Relaxed structures: Fm-3m Ba2MgWO6(110) on P-4m2 InGaP2(100) [zincblende (110)]

1 cell of Ba2MgWO6(110) on 2 of InGaP2(100), with [1-10] along [001]; the film is strained by +0.0% and −1.3% in the plane and +0.6% along its normal. The learned potential PET-MAD placed the film on the substrate, for up to three pairs of terminations. DFT then relaxed up to 6 Å on each side of the interface, with the rest of the substrate held and the rest of the film rigid, and the same atoms of each slab alone.

The interface (14 Ba, 12 Ga, 12 In, 7 Mg, 42 O, 24 P and 7 W atoms), relaxed in r2SCAN+rVV10:
118
Lattice="0 5.7092 0 -7.9693 0 0 0 0 57.6" pbc="T T F"
P -5.983 3.951 6.866
P -1.998 3.951 6.866
In -3.991 5.305 7.432
In -0.006 5.305 7.432
P -7.968 1.534 9.005
P -3.984 1.534 9.005
Ga -5.975 2.845 8.976
Ga -1.99 2.845 8.976
P -5.978 4.134 11.005
P -1.993 4.134 11.005
In -7.968 5.697 11.037
In -3.984 5.697 11.037
P -3.985 1.548 13.006
P 0 1.548 13.006
Ga -5.977 2.855 13.006
Ga -1.992 2.855 13.006
In -3.985 0 14.999
In 0 0 14.999
P -5.977 4.161 14.999
P -1.992 4.161 14.999
P -3.985 1.548 16.991
P 0 1.548 16.991
Ga -5.977 2.855 16.991
Ga -1.992 2.855 16.991
In -3.985 0 18.983
In 0 0 18.983
P -5.977 4.161 18.983
P -1.992 4.161 18.983
P -3.985 1.548 20.976
P 0 1.548 20.976
Ga -5.977 2.855 20.976
Ga -1.992 2.855 20.976
In -3.985 0 22.968
In 0 0 22.968
P -5.977 4.161 22.968
P -1.992 4.161 22.968
Ga -5.979 2.812 24.895
P -3.967 1.535 24.986
P -0.021 1.535 24.986
Ga -1.994 2.879 24.987
P -5.98 4.247 26.782
In -3.945 0.002 27.023
In -0.045 0.002 27.024
P -1.995 4.122 27.053
Ga -5.98 2.569 28.334
Ga -1.996 2.607 28.946
P -7.852 1.463 29.084
P -4.109 1.462 29.083
O -1.997 3.267 30.769
O -1.997 0.311 31.034
W -1.998 4.593 32.092
O -3.969 4.532 32.23
O -0.027 4.532 32.23
Ba -3.895 1.711 32.252
Ba -0.101 1.711 32.253
Mg -5.983 4.562 32.495
O -1.998 3.138 33.548
O -1.998 0.16 33.64
O -5.983 0.381 33.692
O -5.982 3.034 33.714
O -7.894 1.69 35.124
W -5.983 1.694 35.131
O -4.071 1.689 35.123
Mg -1.998 1.687 35.074
Ba -3.92 4.54 35.07
Ba -0.076 4.54 35.07
O -5.981 0.316 36.451
O -5.984 3.059 36.462
O -1.994 0.196 36.609
O -2.004 3.184 36.608
Ba -3.992 1.688 37.979
Ba -0.005 1.691 37.98
Mg -5.983 4.544 37.979
O -3.913 4.532 37.979
W -1.998 4.544 37.979
O -0.083 4.555 37.977
O -1.989 0.193 39.351
O -2.006 3.185 39.35
O -5.988 0.33 39.481
O -5.978 3.051 39.483
O -7.898 1.678 40.852
W -5.983 1.69 40.852
O -4.067 1.7 40.851
Mg -1.998 1.69 40.853
Ba -3.99 4.546 40.853
Ba -0.007 4.543 40.853
O -5.991 0.33 42.223
O -5.974 3.048 42.224
O -1.994 0.196 42.356
O -2.004 3.184 42.355
Ba -3.992 1.688 43.726
Ba -0.005 1.691 43.727
Mg -5.983 4.544 43.726
O -3.913 4.532 43.726
W -1.998 4.544 43.726
O -0.083 4.555 43.724
O -1.989 0.193 45.098
O -2.006 3.185 45.097
O -5.988 0.33 45.228
O -5.978 3.051 45.23
O -7.893 1.693 46.589
W -5.982 1.69 46.569
O -4.071 1.683 46.589
Mg -1.997 1.69 46.621
Ba -3.91 4.544 46.628
Ba -0.083 4.545 46.628
O -5.986 0.373 47.998
O -5.98 3.003 48
O -1.997 0.202 48.092
O -1.999 3.176 48.089
Mg -5.981 4.543 49.16
Ba -3.823 1.689 49.461
Ba -0.169 1.687 49.462
O -3.993 4.542 49.506
O -0.001 4.54 49.502
W -1.996 4.543 49.647
O -1.998 3.128 50.747
O -1.996 0.243 50.752

The strained slab of Fm-3m Ba2MgWO6(110) alone (14 Ba, 7 Mg, 42 O and 7 W atoms), relaxed in r2SCAN+rVV10:
70
Lattice="0 5.7092 0 -7.9693 0 0 0 0 33.6" pbc="T T F"
O -1.999 0.259 6.889
O -1.999 3.152 6.89
W -1.999 4.56 7.99
O -3.995 4.561 8.146
O -0.004 4.56 8.145
Ba -3.838 1.706 8.196
Ba -0.161 1.706 8.196
Mg -5.984 4.561 8.493
O -1.999 0.222 9.558
O -5.985 0.39 9.643
O -5.984 3.021 9.643
O -1.999 3.19 9.558
Mg -2 1.706 11.028
Ba -3.905 4.561 11.012
Ba -0.095 4.561 11.013
O -7.896 1.706 11.059
W -5.984 1.706 11.078
O -4.072 1.706 11.058
O -5.983 0.336 12.4
O -5.985 3.077 12.4
O -1.995 0.213 12.56
O -2.005 3.202 12.559
Ba -3.994 1.706 13.93
Ba -0.007 1.709 13.931
O -3.915 4.549 13.93
Mg -5.984 4.562 13.93
W -2 4.562 13.93
O -0.084 4.572 13.928
O -1.991 0.21 15.302
O -2.008 3.202 15.301
O -5.99 0.347 15.432
O -5.98 3.068 15.434
O -7.899 1.695 16.803
W -5.985 1.707 16.803
O -4.069 1.717 16.802
Mg -2 1.707 16.804
Ba -3.991 4.563 16.804
Ba -0.009 4.56 16.804
O -5.993 0.347 18.174
O -5.975 3.065 18.175
O -1.995 0.213 18.307
O -2.005 3.202 18.306
Ba -3.994 1.706 19.677
Ba -0.007 1.709 19.678
O -3.915 4.549 19.677
Mg -5.984 4.562 19.677
W -2 4.562 19.677
O -0.084 4.572 19.675
O -1.991 0.21 21.049
O -2.008 3.202 21.048
O -5.99 0.347 21.179
O -5.98 3.068 21.18
O -7.895 1.71 22.54
W -5.984 1.708 22.52
O -4.073 1.701 22.54
Mg -1.999 1.707 22.572
Ba -3.912 4.561 22.579
Ba -0.085 4.562 22.579
O -5.988 0.391 23.949
O -1.999 0.219 24.043
O -5.981 3.021 23.951
O -2.001 3.193 24.04
Mg -5.982 4.561 25.11
Ba -3.825 1.706 25.412
Ba -0.17 1.704 25.412
O -3.994 4.56 25.457
O -0.002 4.558 25.453
W -1.998 4.56 25.597
O -1.997 0.26 26.703
O -2 3.146 26.698

The interface (14 Ba, 12 Ga, 12 In, 7 Mg, 42 O, 24 P and 7 W atoms), relaxed in r2SCAN+rVV10:
118
Lattice="0 5.7092 0 -7.9693 0 0 0 0 57.6" pbc="T T F"
P -3.989 1.449 6.74
P -0.005 1.449 6.74
Ga -5.981 2.497 7.434
Ga -1.996 2.497 7.434
In -7.968 0.016 8.877
In -3.983 0.016 8.877
P -5.977 4.179 9.051
P -1.992 4.179 9.051
P -7.968 1.523 10.96
P -3.983 1.523 10.96
Ga -5.975 2.837 11.025
Ga -1.99 2.837 11.025
In -3.985 0 12.983
In 0 0 12.983
P -5.977 4.161 12.983
P -1.992 4.161 12.983
P -3.985 1.548 14.976
P 0 1.548 14.976
Ga -5.977 2.855 14.976
Ga -1.992 2.855 14.976
In -3.985 0 16.968
In 0 0 16.968
P -5.977 4.161 16.968
P -1.992 4.161 16.968
P -3.985 1.548 18.96
P 0 1.548 18.96
Ga -5.977 2.855 18.96
Ga -1.992 2.855 18.96
In -3.985 0 20.953
In 0 0 20.953
P -5.977 4.161 20.953
P -1.992 4.161 20.953
P -3.985 1.548 22.945
P 0 1.548 22.945
Ga -5.977 2.855 22.945
Ga -1.992 2.855 22.945
P -5.949 4.157 24.936
P -2.019 4.157 24.935
In -7.968 5.676 24.899
In -3.984 0.046 24.986
P -7.968 1.613 26.851
Ga -5.95 2.871 26.954
Ga -2.017 2.871 26.953
P -3.983 1.523 27.064
In -7.968 5.42 28.391
In -3.982 5.418 28.879
P -6.056 4.007 29.013
P -1.91 4.006 29.011
O -3.979 0.26 30.965
O -3.979 3.039 31.139
W -3.979 1.629 32.224
O -5.957 1.576 32.338
O -2.001 1.576 32.337
Ba -5.871 4.458 32.318
Ba -2.087 4.458 32.317
Mg -7.963 1.604 32.617
O -3.978 0.188 33.681
O -7.963 0.07 33.808
O -3.978 2.92 33.752
O -7.964 3.136 33.79
Ba -5.902 1.583 35.184
Ba -2.054 1.583 35.184
W -7.963 4.446 35.229
O -6.052 4.441 35.218
Mg -3.978 4.442 35.181
O -1.905 4.441 35.219
O -7.964 0.103 36.56
O -7.961 3.07 36.552
O -3.984 0.228 36.715
O -3.974 2.949 36.716
Mg -7.963 1.588 38.086
O -5.893 1.576 38.086
W -3.979 1.588 38.086
O -2.063 1.599 38.084
Ba -5.972 4.441 38.086
Ba -1.985 4.444 38.087
O -3.987 0.228 39.457
O -3.969 2.946 39.458
O -7.958 0.094 39.589
O 0.001 3.083 39.588
Ba -5.97 1.59 40.96
Ba -1.988 1.587 40.96
W -7.963 4.443 40.959
Mg -3.978 4.443 40.959
O -1.909 4.43 40.959
O -6.048 4.453 40.958
O -7.954 0.091 42.331
O -0.002 3.083 42.33
O -3.984 0.228 42.461
O -3.974 2.949 42.463
Mg -7.963 1.588 43.833
O -5.893 1.576 43.833
W -3.979 1.588 43.832
O -2.063 1.599 43.831
Ba -5.972 4.441 43.833
Ba -1.985 4.444 43.834
O -3.987 0.228 45.204
O -3.969 2.946 45.204
O -7.958 0.094 45.336
O 0.001 3.083 45.335
Ba -5.891 1.588 46.735
Ba -2.064 1.588 46.735
W -7.963 4.443 46.676
O -6.051 4.436 46.696
Mg -3.978 4.443 46.727
O -1.904 4.446 46.696
O -7.96 0.047 48.106
O -7.966 3.126 48.105
O -3.979 0.22 48.196
O -3.977 2.955 48.199
Mg -7.961 1.587 49.266
O -5.973 1.586 49.613
O -1.981 1.584 49.609
Ba -5.803 4.442 49.568
Ba -2.149 4.44 49.568
W -3.976 1.587 49.753
O -3.978 0.172 50.854
O -3.976 2.996 50.858
